Relaxed point defects in As2Te3 (R-3m)

Each is one defect in a periodic cell, named by the atoms that it adds and removes. Nearby atoms may have rearranged, and its site needn't be the most stable one. Unless it was free, the lattice is the bulk crystal's, which may come from another functional.

Se in place of one As atom (As19SeTe30, charge +1), loosely relaxed in r2SCAN+rVV10:
50
Lattice="10.1192 -3.5054 0 -4.0477 2.3369 -9.9882 0 14.0216 0" pbc="T T T"
Te 4.044 9.327 -9.973
Te -4.01 16.326 -9.972
Te 6.07 5.795 -9.896
Te -1.943 5.809 -9.812
As 2.014 8.266 -8.303
As -0.025 11.597 -8.286
As 6.215 1.272 -8.23
As 4.186 4.796 -8.151
As 6.035 8.121 -8.173
As -2.124 15.195 -8.249
As 4.008 11.593 -8.1
As -2.036 8.224 -8.041
As -0.068 4.817 -7.804
Se 2.013 1.033 -7.451
Te 4.106 7.069 -6.587
Te 2.024 10.463 -6.609
Te 6.073 10.533 -6.563
Te -2.059 3.526 -6.509
Te 6.095 3.519 -6.533
Te -2.017 10.584 -6.523
Te -0.065 13.863 -6.452
Te 4.063 -0.119 -6.371
Te -0.025 7.15 -6.439
Te 2.056 3.95 -5.975
Te 2.05 5.648 -3.735
Te 6.06 -1.203 -3.486
Te 4.084 2.206 -3.471
Te 6.15 5.758 -3.523
Te 8.098 9.316 -3.51
Te 0.041 9.361 -3.535
Te 4.084 9.406 -3.457
Te -0.03 2.28 -3.394
Te 8.098 2.264 -3.411
Te 2.05 12.901 -3.391
As 4.148 4.61 -2.192
As 2.034 8.371 -2.111
As 8.048 -2.263 -1.996
As -0.015 11.762 -1.992
As 6.026 1.199 -1.815
As -0.227 4.529 -1.789
As 7.956 4.624 -1.808
As 4.016 11.78 -1.756
As 5.984 8.368 -1.709
As 2.1 1.09 -1.618
Te 6.075 3.487 -0.086
Te 2.032 10.476 -0.073
Te 4.088 -0.024 -0.006
Te 8.092 -0.04 -0.025
Te 4.042 6.968 -0.002
Te 6.074 10.499 -0.015

Se in place of one As atom (As19SeTe30, charge -1), relaxed in r2SCAN+rVV10:
50
Lattice="10.1192 -3.5054 0 -4.0477 2.3369 -9.9882 0 14.0216 0" pbc="T T T"
Te 0.067 2.307 -9.977
Te -2.023 5.839 -9.975
Te 6.054 5.839 -9.981
Te -0.01 9.358 -9.987
Te 2.011 12.906 -9.98
As 4.055 4.737 -8.252
As -2.036 15.111 -8.279
As -0.058 4.76 -8.176
As 6.063 8.127 -8.192
As 2.012 8.208 -8.212
As -0.021 11.639 -8.22
As 4.087 11.645 -8.191
As 6.174 1.133 -8.117
As -2.106 8.178 -8.126
Se 2.014 1.248 -6.744
Te -1.99 3.528 -6.585
Te 4.078 7.032 -6.627
Te -0.038 7.052 -6.57
Te -2.055 10.51 -6.569
Te 2.006 10.526 -6.585
Te 6.064 10.501 -6.591
Te 6.046 3.524 -6.537
Te 4.345 -0.191 -6.411
Te -0.316 13.939 -6.44
Te 1.972 3.953 -6.344
Te 6.14 -1.207 -3.464
Te 6.082 5.82 -3.485
Te 2.068 5.876 -3.473
Te 0.008 9.301 -3.493
Te -0.002 2.316 -3.421
Te 4.057 2.275 -3.447
Te 8.099 2.29 -3.442
Te 8.075 9.326 -3.444
Te 4.092 9.369 -3.442
Te 2.043 12.865 -3.445
As 4.066 4.708 -1.982
As 2.037 8.135 -1.95
As 8.15 -2.306 -1.903
As 8.02 4.684 -1.909
As -0.001 11.711 -1.907
As 4.042 11.691 -1.862
As 6.097 1.144 -1.849
As -0.208 4.537 -1.76
As 2.186 1.102 -1.695
As 6.045 8.373 -1.702
Te 8.043 -0.04 -0.033
Te 6.077 3.507 -0.037
Te 8.099 7.002 -0.016
Te 2.031 10.525 -0.047
Te -0.001 14.007 -0.021

Se in place of one As atom (As19SeTe30, atomic moments summing to 0.6 μB), relaxed in r2SCAN+rVV10:
50
Lattice="10.1192 -3.5054 0 -4.0477 2.3369 -9.9882 0 14.0216 0" pbc="T T T"
Te 0.046 2.316 -9.966
Te 4.042 9.343 -9.972
Te 2.02 12.886 -9.978
Te -2.017 5.832 -9.905
Te 6.055 5.829 -9.94
As 2.044 8.229 -8.263
As -0.009 11.616 -8.277
As -2.058 15.108 -8.288
As 6.202 1.161 -8.15
As 4.142 4.757 -8.218
As 6.063 8.134 -8.163
As -2.064 8.187 -8.091
As 4.042 11.617 -8.146
As -0.044 4.756 -7.956
Se 2.001 1.184 -7.08
Te 4.079 7.042 -6.602
Te -2.039 10.547 -6.553
Te 2.01 10.505 -6.597
Te 6.062 10.509 -6.573
Te -2.036 3.519 -6.539
Te 6.056 3.533 -6.536
Te -0.032 7.091 -6.507
Te 4.251 -0.17 -6.356
Te -0.212 13.941 -6.444
Te 1.971 3.877 -6.215
Te 6.098 -1.21 -3.454
Te 2.048 5.837 -3.544
Te 6.085 5.808 -3.474
Te 0.018 9.329 -3.514
Te 8.084 9.326 -3.451
Te -0.009 2.317 -3.407
Te 4.045 2.255 -3.448
Te 8.086 2.292 -3.411
Te 4.1 9.379 -3.445
Te 2.04 12.887 -3.412
As 2.052 8.182 -2.066
As 4.09 4.67 -2.041
As 0.018 11.716 -1.961
As 8.145 -2.285 -1.907
As 6.082 1.151 -1.831
As 7.966 4.633 -1.844
As 4.029 11.733 -1.804
As -0.181 4.554 -1.744
As 6.038 8.36 -1.709
As 2.147 1.112 -1.633
Te 6.068 3.504 -0.055
Te 8.061 -0.032 -0.042
Te 4.028 7.008 -0.003
Te 2.016 10.51 -0.028
Te 0.003 14.003 0.001
